Relaxed structures: I41/amd HfSiO4(100) on P63/mmc MoSe2(0001)

1 cell of HfSiO4(100) on 4 of MoSe2(0001), with [001] along [1-100]; the film is strained by +1.0% and −3.9% in the plane and +1.4% along its normal. The learned potential PET-MAD placed the film on the substrate, for up to three pairs of terminations. DFT then relaxed up to 6 Å on each side of the interface, with the rest of the substrate held and the rest of the film rigid, and the same atoms of each slab alone.

The strained slab of I41/amd HfSiO4(100) alone (12 Hf, 48 O and 12 Si atoms), relaxed in r2SCAN+rVV10:
72
Lattice="0 5.733 0 -6.6199 0 0 0 0 33.6" pbc="T T F"
O -4.955 0.484 7.287
O -1.642 5.181 7.286
Si -1.644 0.63 8.362
O -2.836 1.744 8.363
O -0.45 1.743 8.368
O -6.147 3.922 8.368
O -3.76 3.921 8.364
Si -4.953 5.035 8.363
Hf -4.953 2.086 8.552
Hf -1.644 3.579 8.552
O -4.949 0.23 9.725
O -1.647 5.436 9.725
O -4.953 2.495 10.594
O -1.644 3.171 10.593
Hf -4.953 0.664 11.808
O -2.875 1.095 11.819
O -0.414 1.086 11.81
Si -1.64 2.122 11.82
Si -4.957 3.544 11.82
O -6.183 4.58 11.81
O -3.722 4.571 11.819
Hf -1.644 5.002 11.808
O -1.618 3.148 13.05
O -4.979 2.518 13.05
O -4.934 0.282 13.903
O -1.666 5.384 13.903
Si -1.64 0.679 15.138
O -2.86 1.72 15.136
O -0.404 1.708 15.14
Hf -4.949 2.117 15.139
Hf -1.648 3.547 15.138
O -3.737 3.948 15.136
O -6.193 3.956 15.141
Si -4.957 4.987 15.138
O -4.928 0.281 16.373
O -1.669 5.385 16.374
O -4.976 2.517 17.226
O -1.624 3.148 17.227
Hf -4.958 0.681 18.462
O -2.883 1.09 18.465
O -0.427 1.081 18.459
Si -1.647 2.121 18.462
Si -4.95 3.545 18.461
O -6.17 4.586 18.46
O -3.714 4.575 18.463
Hf -1.639 4.984 18.462
O -4.979 2.518 19.697
O -1.618 3.148 19.697
O -4.934 0.282 20.55
O -1.666 5.384 20.55
Si -1.647 0.677 21.78
O -2.873 1.712 21.785
O -0.413 1.704 21.78
Hf -4.955 2.135 21.794
Hf -1.643 3.53 21.793
O -6.185 3.962 21.782
O -3.725 3.953 21.784
Si -4.951 4.989 21.779
O -4.955 0.301 23.008
O -1.645 5.365 23.008
O -4.955 2.567 23.877
O -1.643 3.098 23.876
Hf -4.954 0.718 25.048
Hf -1.643 4.944 25.048
O -2.839 1.057 25.238
O -0.448 1.057 25.239
Si -1.643 2.168 25.239
Si -4.954 3.496 25.241
O -6.148 4.608 25.242
O -3.758 4.607 25.239
O -4.952 2.32 26.322
O -1.645 3.344 26.321
